Relaxed structures: R3m MoS2(0001) on I-42d ZnSiAs2(101)

8 cells of MoS2(0001) on 2 of ZnSiAs2(101), with [10-10] along [010]; the film is strained by +1.6% and −3.6% in the plane and +1.0% along its normal. The learned potential PET-MAD placed the film on the substrate, for up to three pairs of terminations. DFT then relaxed up to 6 Å on each side of the interface, with the rest of the substrate held and the rest of the film rigid, and the same atoms of each slab alone.

The interface (40 As, 32 Mo, 64 S, 20 Si and 20 Zn atoms), relaxed in r2SCAN+rVV10:
176
Lattice="5.5918 0 0 0 12.2522 0 0 0 64" pbc="T T F"
As 1.811 1.494 7.337
Zn 0.092 0.059 7.852
Zn 0.426 3.081 8.569
As 1.569 5.228 8.739
As 4.024 11.009 8.828
Si 2.779 0.737 9.352
As 1.378 8.838 9.785
Si 0.317 6.821 9.873
As 4.142 2.592 10.03
Si 2.823 4.456 10.597
Si 5.558 10.576 10.616
As 1.399 0.14 11.206
As 4.135 6.328 11.242
Zn 2.725 8.251 11.822
Zn 0.024 2.031 11.889
As 1.479 3.9 12.482
As 4.254 10.025 12.503
Zn 0 5.745 13.114
Zn 2.796 11.871 13.114
As 4.194 1.502 13.798
As 1.398 7.628 13.798
Si 2.796 3.32 14.357
Si 0 9.446 14.357
As 4.123 5.171 14.979
As 1.327 11.297 14.979
Si 0 0.895 15.601
Si 2.796 7.021 15.601
As 1.398 2.713 16.16
As 4.194 8.84 16.16
Zn 0 4.596 16.845
Zn 2.796 10.722 16.845
As 4.264 0.321 17.467
As 1.468 6.447 17.467
Zn 2.796 2.171 18.089
Zn 0 8.297 18.089
As 4.194 4.054 18.774
As 1.398 10.18 18.774
Si 2.796 5.872 19.333
Si 0 11.998 19.333
As 1.327 1.597 19.955
As 4.123 7.723 19.955
Si 0 3.447 20.577
Si 2.796 9.573 20.577
As 1.398 5.266 21.136
As 4.194 11.392 21.136
Zn 2.796 1.022 21.82
Zn 0 7.148 21.82
As 4.264 2.873 22.442
As 1.468 8.999 22.442
Zn 2.796 4.723 23.064
Zn 0 10.849 23.064
As 1.398 0.48 23.749
As 4.194 6.606 23.749
Si 0 2.298 24.308
Si 2.796 8.424 24.308
As 1.327 4.149 24.93
As 4.123 10.275 24.93
Si 0 5.999 25.552
Si 2.796 12.125 25.552
As 4.194 1.691 26.111
As 1.398 7.817 26.111
Zn 2.816 3.581 26.76
Zn 0.008 9.713 26.78
As 4.278 5.416 27.421
As 1.464 11.557 27.415
Zn 2.831 7.288 28.003
Zn 5.522 1.08 28.106
As 1.341 3.009 28.66
As 4.189 9.188 28.67
Si 0.024 4.87 29.294
Si 2.775 10.998 29.295
As 1.346 6.724 29.847
Si 3.131 2.51 29.999
As 4.174 0.484 30.148
Si 0.021 8.603 30.466
As 1.221 10.58 31.058
As 4.387 4.076 31.168
Zn 3.193 6.195 31.279
Zn 2.897 9.403 32.217
As 4.588 7.815 32.397
S 3 1.396 34.945
S 0.207 2.935 34.953
S 2.992 4.468 34.963
S 0.2 5.989 34.985
S 2.967 7.512 35.011
S 0.208 9.058 34.998
S 2.994 10.564 34.959
S 0.21 12.108 34.951
Mo 1.15 1.395 36.514
Mo 3.946 2.925 36.515
Mo 1.148 4.455 36.542
Mo 3.942 5.984 36.548
Mo 3.944 9.05 36.545
Mo 1.147 10.588 36.548
Mo 3.95 12.116 36.511
Mo 1.131 7.521 36.569
S 2.999 1.392 38.073
S 0.198 2.914 38.085
S 3 4.441 38.097
S 0.194 5.976 38.118
S 2.996 7.519 38.117
S 0.194 9.065 38.121
S 3.004 10.596 38.093
S 0.196 12.129 38.086
S 4.789 1.398 41.203
S 1.993 2.929 41.203
S 4.789 4.461 41.203
S 1.993 5.992 41.203
S 4.789 7.524 41.203
S 1.993 9.055 41.203
S 4.789 10.587 41.203
S 1.993 12.118 41.203
Mo 2.938 1.397 42.767
Mo 0.142 2.928 42.767
Mo 2.938 4.46 42.767
Mo 0.142 5.991 42.767
Mo 2.938 7.523 42.767
Mo 0.142 9.054 42.767
Mo 2.938 10.586 42.767
Mo 0.142 12.117 42.767
S 4.789 1.397 44.33
S 1.993 2.928 44.33
S 4.789 4.46 44.33
S 1.993 5.991 44.33
S 4.789 7.523 44.33
S 1.993 9.054 44.33
S 4.789 10.586 44.33
S 1.993 12.117 44.33
S 1.061 1.398 47.468
S 3.857 2.929 47.468
S 1.061 4.461 47.468
S 3.857 5.992 47.468
S 1.061 7.524 47.468
S 3.857 9.055 47.468
S 1.061 10.587 47.468
S 3.857 12.118 47.468
Mo 4.802 1.397 49.031
Mo 2.006 2.928 49.031
Mo 4.802 4.46 49.031
Mo 2.006 5.991 49.031
Mo 4.802 7.523 49.031
Mo 2.006 9.054 49.031
Mo 4.802 10.586 49.031
Mo 2.006 12.117 49.031
S 1.061 1.397 50.595
S 3.857 2.928 50.595
S 1.061 4.46 50.595
S 3.857 5.991 50.595
S 1.061 7.523 50.595
S 3.857 9.054 50.595
S 1.061 10.586 50.595
S 3.857 12.117 50.595
S 2.885 1.4 53.631
S 0.089 2.932 53.631
S 2.885 4.463 53.631
S 0.089 5.995 53.631
S 2.885 7.527 53.631
S 0.089 9.058 53.631
S 2.885 10.589 53.631
S 0.089 12.121 53.631
Mo 1.036 1.398 55.193
Mo 3.831 2.929 55.193
Mo 1.036 4.461 55.193
Mo 3.831 5.992 55.193
Mo 1.036 7.524 55.193
Mo 3.831 9.055 55.193
Mo 1.036 10.587 55.193
Mo 3.831 12.118 55.193
S 2.886 1.398 56.757
S 0.09 2.93 56.757
S 2.886 4.461 56.757
S 0.09 5.993 56.757
S 2.886 7.524 56.757
S 0.09 9.056 56.757
S 2.886 10.588 56.757
S 0.09 12.119 56.757

The strained slab of R3m MoS2(0001) alone (32 Mo and 64 S atoms), relaxed in r2SCAN+rVV10:
96
Lattice="5.5918 0 0 0 12.2522 0 0 0 35.84" pbc="T T F"
S 2.992 1.409 7.06
S 0.197 2.941 7.059
S 2.992 4.473 7.06
S 0.196 6.004 7.06
S 2.992 7.535 7.059
S 0.196 9.067 7.059
S 2.992 10.598 7.059
S 0.197 12.13 7.059
Mo 1.14 1.408 8.622
Mo 3.936 2.94 8.622
Mo 1.14 4.471 8.622
Mo 3.936 6.003 8.623
Mo 1.14 7.534 8.622
Mo 3.936 9.066 8.622
Mo 1.14 10.597 8.622
Mo 3.936 12.129 8.622
S 2.99 1.409 10.185
S 0.194 2.94 10.184
S 2.99 4.472 10.184
S 0.194 6.004 10.184
S 2.99 7.535 10.185
S 0.194 9.067 10.184
S 2.989 10.598 10.185
S 0.195 12.13 10.185
S 4.818 1.413 13.227
S 2.022 2.944 13.227
S 4.818 4.476 13.227
S 2.022 6.007 13.227
S 4.818 7.539 13.227
S 2.022 9.07 13.227
S 4.818 10.602 13.227
S 2.022 12.133 13.227
Mo 2.968 1.412 14.79
Mo 0.172 2.943 14.79
Mo 2.968 4.475 14.79
Mo 0.172 6.006 14.79
Mo 2.968 7.538 14.79
Mo 0.172 9.069 14.79
Mo 2.968 10.601 14.79
Mo 0.172 12.132 14.79
S 4.819 1.412 16.354
S 2.023 2.943 16.354
S 4.819 4.475 16.354
S 2.023 6.006 16.354
S 4.819 7.538 16.354
S 2.023 9.069 16.354
S 4.819 10.601 16.354
S 2.023 12.132 16.354
S 1.09 1.413 19.491
S 3.886 2.944 19.491
S 1.09 4.476 19.491
S 3.886 6.007 19.491
S 1.09 7.539 19.491
S 3.886 9.07 19.491
S 1.09 10.602 19.491
S 3.886 12.133 19.491
Mo 4.832 1.412 21.055
Mo 2.036 2.943 21.055
Mo 4.832 4.475 21.055
Mo 2.036 6.006 21.055
Mo 4.832 7.538 21.055
Mo 2.036 9.069 21.055
Mo 4.832 10.601 21.055
Mo 2.036 12.132 21.055
S 1.091 1.412 22.618
S 3.887 2.943 22.618
S 1.091 4.475 22.618
S 3.887 6.006 22.618
S 1.091 7.538 22.618
S 3.887 9.069 22.618
S 1.091 10.601 22.618
S 3.887 12.132 22.618
S 2.915 1.415 25.654
S 0.119 2.947 25.654
S 2.915 4.478 25.654
S 0.119 6.01 25.654
S 2.915 7.542 25.654
S 0.119 9.073 25.654
S 2.915 10.604 25.654
S 0.119 12.136 25.654
Mo 1.065 1.413 27.217
Mo 3.861 2.944 27.217
Mo 1.065 4.476 27.217
Mo 3.861 6.007 27.217
Mo 1.065 7.539 27.217
Mo 3.861 9.07 27.217
Mo 1.065 10.602 27.217
Mo 3.861 12.133 27.217
S 2.916 1.413 28.781
S 0.12 2.945 28.781
S 2.916 4.476 28.781
S 0.12 6.008 28.781
S 2.916 7.54 28.781
S 0.12 9.071 28.781
S 2.916 10.603 28.781
S 0.12 12.134 28.781
